Relaxed surfaces of FeWO4 (P2/c)

Miller indices refer to the conventional cell with roughly a = 4.7 Å, b = 5.7 Å, c = 5.0 Å, beta = 89.8°. A slab's termination, or an adsorbate's site, needn't be the most stable one. Unless it was free, the lattice is the bulk crystal's, which may come from another functional.

A (010) slab with CO added as an adsorbate (1 C, 16 Fe, 65 O and 16 W atoms), relaxed in r2SCAN+U with the first 32 atoms held:
98
Lattice="-9.9904 0 0 4.9707 -9.5262 0 0 0 24.6936" pbc="T T F"
O -5.385 -8.29 6.108
O -0.39 -8.289 6.108
O -2.149 -6.001 6.107
O 2.845 -6.001 6.107
O -5.368 -3.525 6.123
O -0.373 -3.525 6.123
O -7.137 -1.24 6.123
O -2.142 -1.239 6.122
Fe -3.76 -4.758 6.563
Fe 1.235 -4.758 6.563
Fe -8.744 -0.006 6.564
Fe -3.749 -0.006 6.564
W -1.27 -7.145 7.152
W 3.726 -7.145 7.152
W -6.253 -2.382 7.171
W -1.257 -2.382 7.172
O -2.804 -8.168 7.643
O 2.191 -8.168 7.643
O -4.73 -6.122 7.643
O 0.265 -6.122 7.643
O -7.784 -3.418 7.66
O -2.789 -3.418 7.659
O -4.721 -1.346 7.659
O 0.274 -1.346 7.66
O -5.332 -8.165 8.85
O -2.203 -6.125 8.85
O 2.793 -6.125 8.85
O -0.337 -8.165 8.85
O -5.309 -3.378 8.854
O -0.313 -3.378 8.854
O -7.196 -1.385 8.854
O -2.201 -1.386 8.853
W -3.769 -7.142 9.282
W 1.227 -7.141 9.279
W -3.753 -2.385 9.304
W 1.241 -2.383 9.301
Fe -1.263 -9.511 10.096
Fe 3.733 -9.507 10.108
Fe -6.268 -4.781 10.106
Fe -1.283 -4.775 10.11
O -3.042 -8.347 10.379
O 1.958 -8.342 10.378
O -4.497 -5.943 10.384
O 0.493 -5.941 10.377
O -8.044 -3.597 10.418
O -3.053 -3.594 10.428
O -4.451 -1.166 10.423
O 0.539 -1.17 10.425
O -5.547 -8.349 11.826
O -0.558 -8.337 11.789
O -2.027 -5.933 11.807
O 2.991 -5.945 11.81
O -5.531 -3.591 11.761
O -0.566 -3.58 11.772
O -6.941 -1.166 11.769
O -1.951 -1.15 11.797
Fe -3.766 -9.52 12.081
Fe 1.231 -9.505 12.077
Fe -3.782 -4.775 12.111
Fe 1.213 -4.772 12.076
W 3.692 -7.153 12.915
W -1.292 -7.148 12.892
W -6.232 -2.377 12.888
W -1.236 -2.366 12.909
O -2.861 -8.165 13.331
O 2.125 -8.154 13.335
O 0.264 -6.112 13.308
O -7.776 -3.4 13.307
O -4.682 -1.368 13.345
O -4.727 -6.138 13.361
O -2.798 -3.348 13.365
O 0.324 -1.393 13.353
O -0.368 -8.14 14.521
O -2.271 -6.113 14.541
O -5.253 -3.409 14.527
O -0.275 -3.438 14.523
O -7.191 -1.378 14.527
O -5.336 -8.199 14.568
O 2.746 -6.135 14.562
O -2.181 -1.314 14.608
W -3.777 -7.158 15.026
W 1.166 -7.102 15.025
W -8.711 -2.441 15.016
W -3.733 -2.351 15.031
Fe -6.217 -4.774 15.594
Fe -1.307 -4.734 15.623
Fe -6.245 -0.012 15.61
Fe 3.756 -9.471 15.743
O -7.817 -3.591 16.05
O -2.902 -8.311 16.07
O 1.934 -8.276 16.088
O -4.653 -6.034 16.099
O 0.281 -5.957 16.067
O -2.882 -3.511 16.095
O 0.446 -1.336 16.108
O -4.647 -1.228 16.078
C 4.262 -8.831 17.741
O -5.427 -8.439 18.75

A (010) slab with CO added as an adsorbate (1 C, 16 Fe, 65 O and 16 W atoms), relaxed in r2SCAN+U with the first 32 atoms held:
98
Lattice="-9.9904 0 0 4.9707 -9.5262 0 0 0 24.6936" pbc="T T F"
O -5.385 -8.29 6.108
O -0.39 -8.289 6.108
O -2.149 -6.001 6.107
O 2.845 -6.001 6.107
O -5.368 -3.525 6.123
O -0.373 -3.525 6.123
O -7.137 -1.24 6.123
O -2.142 -1.239 6.122
Fe -3.76 -4.758 6.563
Fe 1.235 -4.758 6.563
Fe -8.744 -0.006 6.564
Fe -3.749 -0.006 6.564
W -1.27 -7.145 7.152
W 3.726 -7.145 7.152
W -6.253 -2.382 7.171
W -1.257 -2.382 7.172
O -2.804 -8.168 7.643
O 2.191 -8.168 7.643
O -4.73 -6.122 7.643
O 0.265 -6.122 7.643
O -7.784 -3.418 7.66
O -2.789 -3.418 7.659
O -4.721 -1.346 7.659
O 0.274 -1.346 7.66
O -5.332 -8.165 8.85
O -2.203 -6.125 8.85
O 2.793 -6.125 8.85
O -0.337 -8.165 8.85
O -5.309 -3.378 8.854
O -0.313 -3.378 8.854
O -7.196 -1.385 8.854
O -2.201 -1.386 8.853
W -3.768 -7.143 9.281
W 1.227 -7.143 9.28
W -3.754 -2.384 9.304
W 1.241 -2.384 9.302
Fe -1.262 -9.51 10.1
Fe 3.733 -9.509 10.101
Fe -6.27 -4.784 10.111
Fe -1.281 -4.777 10.109
O -3.039 -8.347 10.377
O 1.956 -8.344 10.378
O -4.495 -5.945 10.383
O 0.495 -5.943 10.379
O -8.047 -3.598 10.423
O -3.055 -3.595 10.429
O -4.453 -1.166 10.422
O 0.541 -1.169 10.423
O -5.54 -8.349 11.805
O -0.552 -8.34 11.802
O -2.013 -5.936 11.812
O 2.995 -5.948 11.819
O -5.54 -3.596 11.77
O -0.559 -3.586 11.771
O -6.943 -1.17 11.768
O -1.952 -1.156 11.781
Fe -3.76 -9.518 12.077
Fe 1.232 -9.505 12.078
Fe -3.779 -4.779 12.107
Fe 1.219 -4.782 12.083
W 3.712 -7.164 12.913
W -1.288 -7.149 12.905
W -6.238 -2.38 12.892
W -1.241 -2.367 12.898
O -2.85 -8.173 13.331
O 2.138 -8.16 13.336
O 0.277 -6.119 13.331
O -7.787 -3.392 13.328
O -4.685 -1.375 13.339
O 0.321 -1.393 13.342
O -4.716 -6.133 13.352
O -2.798 -3.356 13.356
O -5.322 -8.197 14.537
O -0.338 -8.158 14.533
O -2.263 -6.133 14.546
O -5.262 -3.405 14.535
O -0.282 -3.428 14.528
O -7.202 -1.363 14.532
O 2.75 -6.133 14.56
O -2.191 -1.308 14.571
W -3.791 -7.177 15.031
W 1.194 -7.125 15.028
W -8.73 -2.412 15.016
W -3.733 -2.352 15.022
Fe -6.23 -4.767 15.595
Fe -1.299 -4.753 15.604
Fe -6.247 -0.009 15.623
Fe 3.705 -9.508 15.798
O -2.897 -8.318 16.075
O 2.019 -8.289 16.092
O -4.661 -6.037 16.094
O 0.312 -5.984 16.071
O -7.842 -3.557 16.057
O -2.872 -3.507 16.079
O 0.392 -1.29 16.087
O -4.635 -1.222 16.071
C 4.387 -8.762 17.682
O -5.281 -8.495 18.726

A (010) slab with H2O added as an adsorbate (16 Fe, 2 H, 65 O and 16 W atoms), relaxed in r2SCAN+U with the first 32 atoms held:
99
Lattice="-9.9904 0 0 4.9707 -9.5262 0 0 0 24.6936" pbc="T T F"
O -5.385 -8.29 6.108
O -0.39 -8.289 6.108
O -2.149 -6.001 6.107
O 2.845 -6.001 6.107
O -5.368 -3.525 6.123
O -0.373 -3.525 6.123
O -7.137 -1.24 6.123
O -2.142 -1.239 6.122
Fe -3.76 -4.758 6.563
Fe 1.235 -4.758 6.563
Fe -8.744 -0.006 6.564
Fe -3.749 -0.006 6.564
W -1.27 -7.145 7.152
W 3.726 -7.145 7.152
W -6.253 -2.382 7.171
W -1.257 -2.382 7.172
O -2.804 -8.168 7.643
O 2.191 -8.168 7.643
O -4.73 -6.122 7.643
O 0.265 -6.122 7.643
O -7.784 -3.418 7.66
O -2.789 -3.418 7.659
O -4.721 -1.346 7.659
O 0.274 -1.346 7.66
O -5.332 -8.165 8.85
O -2.203 -6.125 8.85
O 2.793 -6.125 8.85
O -0.337 -8.165 8.85
O -5.309 -3.378 8.854
O -0.313 -3.378 8.854
O -7.196 -1.385 8.854
O -2.201 -1.386 8.853
W 1.234 -7.15 9.267
W -3.756 -7.133 9.281
W -8.745 -2.356 9.302
W -3.762 -2.367 9.311
Fe -1.255 -9.489 10.127
Fe 3.74 -9.497 10.105
Fe -6.256 -4.768 10.113
Fe -1.265 -4.729 10.109
O 1.957 -8.35 10.371
O -3.023 -8.343 10.375
O 0.493 -5.954 10.37
O -4.485 -5.935 10.385
O -8.025 -3.568 10.402
O -3.056 -3.585 10.428
O -4.473 -1.166 10.438
O 0.538 -1.158 10.43
O 2.964 -5.925 11.739
O -5.534 -8.324 11.792
O -0.505 -8.34 11.833
O -1.909 -5.903 11.8
O -0.531 -3.558 11.843
O -6.999 -1.212 11.817
O -1.974 -1.146 11.794
O -5.574 -3.584 11.856
Fe 1.159 -4.789 11.956
Fe -3.755 -9.458 12.091
Fe 1.278 -9.431 12.123
Fe -3.741 -4.784 12.108
W -6.272 -7.103 12.874
W -1.283 -2.35 12.934
W -1.205 -7.118 12.952
W -6.215 -2.329 12.962
O -2.792 -8.147 13.311
O -4.695 -6.101 13.307
O -4.708 -1.357 13.344
O 0.287 -1.343 13.349
O 2.195 -8.093 13.355
O 0.331 -6.056 13.4
O -7.835 -3.539 13.426
O -2.844 -3.358 13.372
H -7.561 -4.393 13.866
O 2.76 -5.922 14.393
O -5.336 -8.082 14.546
O -2.253 -6.063 14.479
O -7.258 -1.353 14.511
O -0.285 -8.029 14.575
O -5.341 -3.416 14.632
O -0.372 -3.307 14.622
O -2.269 -1.326 14.555
W -3.748 -7.118 15.012
W -3.779 -2.378 15.071
W 1.112 -2.219 15.113
W 1.281 -6.894 15.167
Fe -1.23 -9.453 15.55
Fe 3.594 -9.406 15.607
Fe -1.378 -4.711 15.668
Fe -6.234 -4.792 15.909
O -2.862 -8.285 16.022
O 1.958 -8.33 15.979
O -4.488 -5.964 16.117
O 0.091 -5.938 16.119
O -4.668 -1.208 16.069
O 0.256 -1.046 16.126
O -2.921 -3.476 16.167
O -8.039 -3.318 16.188
O 2.497 -5.989 16.817
H 1.86 -5.554 17.393

A (010) slab with H2O added as an adsorbate (16 Fe, 2 H, 65 O and 16 W atoms), relaxed in r2SCAN+U with the first 32 atoms held:
99
Lattice="-9.9904 0 0 4.9707 -9.5262 0 0 0 24.6936" pbc="T T F"
O -5.385 -8.29 6.108
O -0.39 -8.289 6.108
O -2.149 -6.001 6.107
O 2.845 -6.001 6.107
O -5.368 -3.525 6.123
O -0.373 -3.525 6.123
O -7.137 -1.24 6.123
O -2.142 -1.239 6.122
Fe -3.76 -4.758 6.563
Fe 1.235 -4.758 6.563
Fe -8.744 -0.006 6.564
Fe -3.749 -0.006 6.564
W -1.27 -7.145 7.152
W 3.726 -7.145 7.152
W -6.253 -2.382 7.171
W -1.257 -2.382 7.172
O -2.804 -8.168 7.643
O 2.191 -8.168 7.643
O -4.73 -6.122 7.643
O 0.265 -6.122 7.643
O -7.784 -3.418 7.66
O -2.789 -3.418 7.659
O -4.721 -1.346 7.659
O 0.274 -1.346 7.66
O -5.332 -8.165 8.85
O -2.203 -6.125 8.85
O 2.793 -6.125 8.85
O -0.337 -8.165 8.85
O -5.309 -3.378 8.854
O -0.313 -3.378 8.854
O -7.196 -1.385 8.854
O -2.201 -1.386 8.853
W -3.768 -7.144 9.282
W 1.227 -7.143 9.279
W -3.754 -2.384 9.304
W 1.241 -2.384 9.302
Fe -1.261 -9.509 10.098
Fe 3.733 -9.51 10.104
Fe -6.269 -4.785 10.111
Fe -1.282 -4.777 10.109
O -3.041 -8.348 10.378
O 1.956 -8.344 10.38
O -4.496 -5.946 10.384
O 0.493 -5.943 10.377
O -8.046 -3.598 10.419
O -3.053 -3.594 10.429
O -4.451 -1.165 10.422
O 0.54 -1.17 10.425
O -5.545 -8.351 11.81
O -0.553 -8.337 11.802
O 2.994 -5.951 11.818
O -2.023 -5.936 11.813
O -5.532 -3.597 11.762
O -0.558 -3.586 11.775
O -6.943 -1.169 11.758
O -1.95 -1.156 11.791
Fe -3.762 -9.519 12.078
Fe 1.232 -9.505 12.08
Fe -3.781 -4.778 12.108
Fe 1.221 -4.782 12.079
W 3.701 -7.168 12.918
W -1.287 -7.144 12.903
W -6.239 -2.379 12.881
W -1.234 -2.37 12.904
O -2.852 -8.175 13.334
O 2.129 -8.16 13.348
O 0.263 -6.107 13.32
O -7.778 -3.397 13.311
O -4.683 -1.377 13.337
O -4.723 -6.133 13.359
O -2.792 -3.355 13.363
O 0.324 -1.392 13.352
O -5.327 -8.206 14.532
O -0.35 -8.143 14.54
O -5.257 -3.415 14.527
O -0.287 -3.414 14.545
O -7.184 -1.373 14.518
O -2.277 -6.133 14.552
O 2.745 -6.129 14.556
O -2.197 -1.306 14.58
W -3.801 -7.182 15.015
W 1.181 -7.107 15.043
W -8.715 -2.42 15.022
W -3.746 -2.357 15.023
Fe -6.23 -4.774 15.586
Fe -1.311 -4.743 15.606
Fe -6.25 -0.009 15.601
Fe -1.299 -0.01 15.769
O -2.928 -8.33 16.082
O 1.983 -8.235 16.134
O -4.684 -6.067 16.11
O 0.293 -5.953 16.069
O -7.818 -3.572 16.051
O -2.888 -3.509 16.085
O 0.483 -1.289 16.115
O -4.645 -1.224 16.069
H -4.57 -8.964 17.479
O 4.478 -8.74 17.551
H -5.551 -7.776 17.6

A (010) slab (16 Fe, 64 O and 16 W atoms), relaxed in r2SCAN+U with the first 32 atoms held:
96
Lattice="-9.9904 0 0 4.9707 -9.5262 0 0 0 24.6936" pbc="T T F"
O -5.385 -8.29 6.108
O -0.39 -8.289 6.108
O -2.149 -6.001 6.107
O 2.845 -6.001 6.107
O -5.368 -3.525 6.123
O -0.373 -3.525 6.123
O -7.137 -1.24 6.123
O -2.142 -1.239 6.122
Fe -3.76 -4.758 6.563
Fe 1.235 -4.758 6.563
Fe -8.744 -0.006 6.564
Fe -3.749 -0.006 6.564
W -1.27 -7.145 7.152
W 3.726 -7.145 7.152
W -6.253 -2.382 7.171
W -1.257 -2.382 7.172
O -2.804 -8.168 7.643
O 2.191 -8.168 7.643
O -4.73 -6.122 7.643
O 0.265 -6.122 7.643
O -7.784 -3.418 7.66
O -2.789 -3.418 7.659
O -4.721 -1.346 7.659
O 0.274 -1.346 7.66
O -5.332 -8.165 8.85
O -2.203 -6.125 8.85
O 2.793 -6.125 8.85
O -0.337 -8.165 8.85
O -5.309 -3.378 8.854
O -0.313 -3.378 8.854
O -7.196 -1.385 8.854
O -2.201 -1.386 8.853
W -3.767 -7.145 9.281
W 1.228 -7.145 9.281
W -3.755 -2.382 9.303
W 1.24 -2.382 9.303
Fe -1.261 -9.508 10.104
Fe 3.734 -9.509 10.105
Fe -6.273 -4.78 10.106
Fe -1.278 -4.782 10.106
O -3.038 -8.346 10.38
O 1.957 -8.346 10.38
O -4.496 -5.945 10.381
O 0.498 -5.945 10.38
O -8.051 -3.596 10.425
O -3.057 -3.596 10.425
O -4.455 -1.166 10.423
O 0.541 -1.166 10.423
O -5.533 -8.345 11.811
O -0.54 -8.346 11.812
O -1.998 -5.945 11.812
O 2.998 -5.944 11.813
O -5.553 -3.597 11.769
O -0.558 -3.598 11.77
O -6.953 -1.167 11.766
O -1.958 -1.168 11.768
Fe -3.757 -9.509 12.088
Fe 1.235 -9.509 12.087
Fe -3.775 -4.78 12.089
Fe 1.22 -4.781 12.088
W -1.27 -7.146 12.912
W 3.727 -7.146 12.911
W -6.253 -2.381 12.889
W -1.257 -2.381 12.89
O -2.833 -8.165 13.343
O 2.163 -8.165 13.342
O -4.699 -6.125 13.343
O 0.297 -6.126 13.342
O -7.806 -3.378 13.338
O -2.81 -3.379 13.341
O -4.699 -1.386 13.338
O 0.296 -1.384 13.338
O -5.302 -8.166 14.55
O -0.306 -8.167 14.549
O -2.232 -6.12 14.549
O 2.763 -6.12 14.549
O -5.286 -3.418 14.534
O -0.291 -3.416 14.534
O -7.218 -1.345 14.531
O -2.223 -1.347 14.533
W -3.767 -7.142 15.042
W 1.228 -7.142 15.039
W -3.755 -2.383 15.021
W 1.241 -2.381 15.021
Fe -6.258 -4.757 15.629
Fe -1.264 -4.756 15.63
Fe -6.246 -0.005 15.626
Fe -1.254 -0.005 15.627
O -2.886 -8.288 16.084
O 2.107 -8.289 16.083
O -4.646 -5.999 16.088
O 0.348 -5.999 16.085
O -7.865 -3.523 16.071
O -2.871 -3.524 16.072
O -4.639 -1.239 16.068
O 0.357 -1.238 16.069
